Relaxed surfaces of GaAl2O5 (Pnnm)

Miller indices refer to the conventional cell with roughly a = 7.9 Å, b = 8.4 Å, c = 5.9 Å. A slab's termination, or an adsorbate's site, needn't be the most stable one. Unless it was free, the lattice is the bulk crystal's, which may come from another functional.

A (110) slab (16 Al, 8 Ga and 40 O atoms), relaxed in r2SCAN+rVV10:
64
Lattice="5.8679 0 0 0 11.4262 0 0 0 27.2113" pbc="T T F"
O 1.511 11.058 7.059
O 4.357 11.058 7.059
Ga 0 10.405 7.81
Al 2.934 0.216 7.862
O 2.934 1.95 8.156
O 0 8.638 8.289
O 0 11.078 9.573
O 2.934 11.078 9.559
Ga 2.934 2.437 9.905
Al 0 8.285 9.994
O 2.934 4.253 10.338
O 0 6.515 10.405
O 1.491 1.62 10.738
O 4.377 1.62 10.738
O 1.372 9.13 10.747
O 4.495 9.13 10.747
Al 1.479 11.1 10.736
Al 4.389 11.1 10.736
O 0 4.107 10.809
Al 1.463 5.356 10.827
Al 4.404 5.356 10.827
O 2.934 6.569 10.783
Al 0 2.364 11.206
Ga 2.934 8.345 11.157
O 2.934 10.949 12.012
O 0 11.291 11.973
O 1.5 5.338 12.668
O 4.368 5.338 12.668
O 0 2.781 13.042
O 2.934 8.579 13.13
Ga 0 4.656 13.47
Al 2.934 5.727 13.596
Al 2.934 10.334 13.615
Ga 0 11.406 13.741
O 2.934 7.483 14.081
O 0 1.855 14.169
O 1.5 10.724 14.543
O 4.368 10.724 14.543
O 0 4.771 15.238
O 2.934 5.113 15.199
Al 0 2.271 16.005
Ga 2.934 7.717 16.054
O 0 0.529 16.403
O 2.934 9.493 16.428
Al 1.463 10.706 16.384
Al 4.404 10.706 16.384
O 1.491 3.016 16.473
O 4.377 3.016 16.473
Al 1.479 4.962 16.476
Al 4.389 4.962 16.476
O 1.372 6.932 16.464
O 4.495 6.932 16.464
O 0 9.547 16.806
O 2.934 0.382 16.873
Al 0 7.777 17.217
Ga 2.934 2.199 17.306
O 0 4.984 17.639
O 2.934 4.984 17.653
O 0 7.424 18.922
O 2.934 2.686 19.055
Al 2.934 4.42 19.349
Ga 0 5.657 19.401
O 1.511 5.004 20.152
O 4.357 5.004 20.152

A (100) slab (16 Al, 8 Ga and 40 O atoms), relaxed in r2SCAN+rVV10:
64
Lattice="5.8679 0 0 0 8.3296 0 0 0 30.7459" pbc="T T F"
O 1.522 6.858 6.943
O 4.346 6.858 6.943
Ga 0 6.184 7.376
Al 2.934 6.599 7.84
O 0 4.77 8.556
O 2.934 5.044 8.732
O 2.934 0.64 9.436
O 2.934 7.517 9.453
Al 1.481 4.239 9.62
Al 4.387 4.239 9.62
O 2.934 3.162 10.188
O 0 3.294 10.358
Al 2.934 1.571 10.947
O 1.429 5.501 10.951
O 4.439 5.501 10.951
Ga 2.934 6.546 11.048
Ga 0 2.28 11.848
Al 0 5.879 11.864
O 1.529 1.338 11.987
O 4.339 1.338 11.987
O 2.934 7.53 12.529
O 0 7.42 12.632
Al 1.475 0.052 13.402
Al 4.393 0.052 13.402
O 0 3.474 13.436
O 0 4.927 13.406
O 0 1.032 14.174
O 2.934 0.85 14.312
O 1.497 7.061 14.814
O 4.371 7.061 14.814
Al 0 2.555 15.021
Ga 0 6.072 15.004
Ga 2.934 1.907 15.742
Al 2.934 6.72 15.725
O 1.437 2.897 15.932
O 4.431 2.897 15.932
O 0 5.015 16.434
O 2.934 5.197 16.572
O 2.934 0.763 17.34
Al 1.459 4.217 17.344
Al 4.409 4.217 17.344
O 2.934 7.639 17.31
O 2.934 3.255 18.114
O 0 3.366 18.217
O 1.405 5.502 18.759
O 4.463 5.502 18.759
Al 2.934 1.714 18.882
Ga 2.934 6.445 18.898
Ga 0 2.381 19.698
O 1.505 1.336 19.795
O 4.363 1.336 19.795
Al 0 5.735 19.799
O 2.934 7.459 20.388
O 0 7.327 20.558
Al 1.453 0.075 21.126
Al 4.414 0.075 21.126
O 0 3.352 21.293
O 0 4.805 21.31
O 0 0.879 22.014
O 2.934 0.605 22.19
Al 0 2.434 22.906
Ga 2.934 2.019 23.369
O 1.412 2.693 23.803
O 4.456 2.693 23.803

A (010) slab (16 Al, 8 Ga and 40 O atoms), relaxed in r2SCAN+rVV10:
64
Lattice="5.8679 0 0 0 7.8215 0 0 0 32.0892" pbc="T T F"
O 4.396 1.633 6.895
O 1.559 1.088 7.427
Al 2.946 1.978 7.641
Ga 5.793 1.451 7.979
O 2.939 3.282 8.831
O 0.021 3.044 8.998
O 5.074 0.221 9.264
Al 1.465 3.82 9.875
Al 4.43 3.822 9.864
O 0.011 4.944 10.349
O 0.158 0.171 10.4
O 2.953 4.754 10.723
O 1.43 2.593 11.232
O 4.458 2.558 11.195
Ga 0.01 6.399 11.406
Al 0.016 1.599 11.485
Ga 2.953 2.384 12.186
Al 2.948 5.608 12.265
O 1.474 6.493 12.503
O 4.409 6.52 12.484
O 0.018 0.85 13.049
O 2.944 0.928 13.196
O 3.014 4 13.224
Al 1.456 7.791 13.924
Al 4.436 7.796 13.919
O 2.948 6.802 14.621
O 2.901 3.825 14.663
O 0.009 6.964 14.881
O 1.519 1.298 15.321
O 4.372 1.311 15.312
Al 2.942 2.237 15.619
Ga 2.935 5.421 15.756
Ga 0.01 1.51 16.282
Al 0.003 6.148 16.419
O 1.426 5.209 16.717
O 4.441 5.222 16.726
O 2.936 3.054 17.157
O 5.865 2.892 17.418
O 0.043 7.736 17.376
Al 1.489 3.88 18.114
Al 4.376 3.885 18.119
O 5.798 0.09 18.814
O 0.001 4.839 18.843
O 2.927 4.761 18.989
O 1.47 2.583 19.535
O 4.404 2.609 19.554
Al 5.864 1.697 19.774
Ga 5.86 6.294 19.852
Ga 2.934 2.488 20.632
Al 2.928 5.51 20.553
O 1.515 6.504 20.806
O 4.355 6.469 20.843
O 5.859 0.844 21.316
O 2.786 4.082 21.638
O 2.933 1.033 21.689
Al 1.479 7.731 22.163
Al 4.382 7.733 22.174
O 3.738 4.132 22.775
O 2.923 6.955 23.04
O 0.005 7.193 23.208
Ga 3.019 5.362 24.059
Al 5.866 5.889 24.397
O 1.386 4.999 24.611
O 4.416 5.543 25.143

A (100) slab (24 Al, 12 Ga and 60 O atoms), relaxed in r2SCAN+rVV10 with the first 40 atoms held:
96
Lattice="5.8679 0 0 0 8.3296 0 0 0 38.5674" pbc="T T F"
O 1.499 6.992 14.791
O 4.369 6.992 14.791
Al 0 2.496 15.041
Ga 0 6.004 14.97
Al 2.934 6.661 15.705
Ga 2.934 1.839 15.776
O 1.435 2.827 15.954
O 4.433 2.827 15.954
O 0 4.953 16.409
O 2.934 5.126 16.528
Al 1.472 4.165 17.328
Al 4.396 4.165 17.328
O 2.934 7.605 17.282
O 2.934 0.724 17.375
O 2.934 3.204 18.129
O 0 3.377 18.248
O 1.435 5.502 18.702
O 4.433 5.502 18.702
Ga 2.934 6.491 18.881
Al 2.934 1.669 18.952
Al 0 5.834 19.615
Ga 0 2.326 19.687
O 1.499 1.337 19.865
O 4.369 1.337 19.865
O 2.934 7.542 20.32
O 0 7.368 20.438
Al 1.462 0 21.239
Al 4.406 0 21.239
O 0 4.889 21.192
O 0 3.44 21.286
O 0 0.961 22.04
O 2.934 0.788 22.158
O 1.499 6.992 22.613
O 4.369 6.992 22.613
Ga 0 6.004 22.792
Al 0 2.496 22.863
Al 2.934 6.661 23.526
Ga 2.934 1.839 23.597
O 1.435 2.827 23.776
O 4.433 2.827 23.776
O 1.521 6.802 6.943
O 4.346 6.802 6.943
Ga 0 6.127 7.377
Al 2.934 6.545 7.839
O 0 4.712 8.555
O 2.934 4.99 8.73
O 2.934 0.592 9.441
O 2.934 7.468 9.45
Al 1.482 4.188 9.622
Al 4.386 4.188 9.622
O 2.934 3.111 10.194
O 0 3.25 10.37
O 1.43 5.456 10.945
O 4.438 5.456 10.945
Al 2.934 1.52 10.955
Ga 2.934 6.502 11.046
Ga 0 2.231 11.857
Al 0 5.829 11.856
O 1.53 1.291 11.998
O 4.338 1.291 11.998
O 2.934 7.491 12.522
O 0 7.369 12.627
Al 1.475 0.001 13.406
Al 4.393 0.001 13.406
O 0 3.412 13.447
O 0 4.863 13.391
O 0 0.974 14.186
O 2.934 0.788 14.336
O 0 4.953 24.232
O 2.934 5.139 24.381
O 2.934 7.577 25.12
O 2.934 0.698 25.177
Al 1.459 4.166 25.161
Al 4.409 4.166 25.161
O 2.934 3.204 25.941
O 0 3.326 26.045
O 1.404 5.456 26.57
O 4.464 5.456 26.57
Al 2.934 1.664 26.712
Ga 2.934 6.396 26.711
Ga 0 2.337 27.521
O 1.504 1.291 27.623
O 4.364 1.291 27.623
Al 0 5.685 27.612
O 2.934 7.415 28.197
O 0 7.276 28.374
Al 1.452 0.023 28.945
Al 4.416 0.023 28.945
O 0 3.303 29.117
O 0 4.757 29.126
O 0 0.825 29.837
O 2.934 0.547 30.012
Al 0 2.38 30.728
Ga 2.934 1.962 31.19
O 1.413 2.637 31.625
O 4.455 2.637 31.625
